LaMnSiN (P4/nmm)

The starting structure is a guess, made by putting other elements into another crystal's structure, and relaxing or resizing it with learned potentials.

How was it computed?
PBEsol: plane-wave DFT (VASP), gave the structure
HSE06: hybrid DFT (our DFT code), at the PBEsol geometry
PET-OMat-S: machine-learned potential, relaxed for itself

Computing times, on virtual CPUs of a shared AMD EPYC server
Method | k-points | One run
PBEsol (VASP) | 11×11×5 | not given
r2SCAN (our DFT code) | 11×11×5 | 84 s on 1 CPU
HSE06 (our DFT code) | 9×9×4 | 1.9 min on 8 CPUs
PET-OMat-S | n/a | under 1 s on 1 CPU
PBEsol+DMFT (w2dynamics) | 10×10×4 | not given
One run is the wall time to compute the 8-atom cell from scratch, at fixed geometry with those k-points, plus any analysis of its bands, orbitals and charges, which differs between methods. DMFT's k-points and times are for primitive cells, which can have fewer atoms, and one run covers its bands and all the iterations of its loop.

The formation energy's elemental references include antiferromagnetic fcc Mn. The anisotropy is the energy with the spins across an axis, as a mean over such directions, less that with them along it. Here that axis is the crystal's main axis of symmetry. It is the spin-orbit part alone, with no dipolar or shape energy, for a perfectly ordered crystal at 0 K, from the magnetic force theorem on a finer k-mesh than the one listed (in the first method, 17×17×8). In tests on 17 metals, PBEsol gave the measured sign for 16, but came within a factor of two for only 10. HSE06 tends to make a metal's bands too wide and its moments too large, so a GGA is often nearer to measurement. The spins were started parallel, and another order may lie lower.

Where are the atoms?
{"space_group": "P4/nmm (No. 129, origin choice 1)", "abc_angstrom": [3.771, 3.771, 8.56], "angles": [90, 90, 90], "sites": [["N", "2c", 0, 0.5, 0.3679], ["Si", "2c", 0, 0.5, 0.1592], ["Mn", "2a", 0, 0, 0], ["La", "2c", 0.5, 0, 0.3434]]}

What is known of its stability?
At 0 K, PBEsol finds no imaginary vibration at the zone centre.

What does the calculation predict?
Formation energy (eV/atom): PBEsol gives −1.023, PET-OMat-S gives −0.985
Spin moment per atom (μB): PBEsol gives 0.32, HSE06 gives 0.69
Volume per atom (Å³): PBEsol gives 15.21, PET-OMat-S gives 15.73
Magnetocrystalline anisotropy (positive for an easy axis), in meV/atom: PBEsol gives 0.018

It has no band gap in PBEsol, and the states at the Fermi level are mainly Mn d. It has none in HSE06 either. Dynamical mean-field theory (PBEsol+DMFT in w2dynamics; U = 6.8 eV and J = 0.76 eV on Mn d; a static U of 6 eV on N p; no 4f states) describes the paramagnet at 600 K. Such results depend on U and J, and some true Mott insulators stay metals. The paramagnet is a bad metal, in which d electrons of Mn scatter too strongly to form quasiparticles, so it has no mass enhancement. It has unscreened d moments of up to 1.6 μB.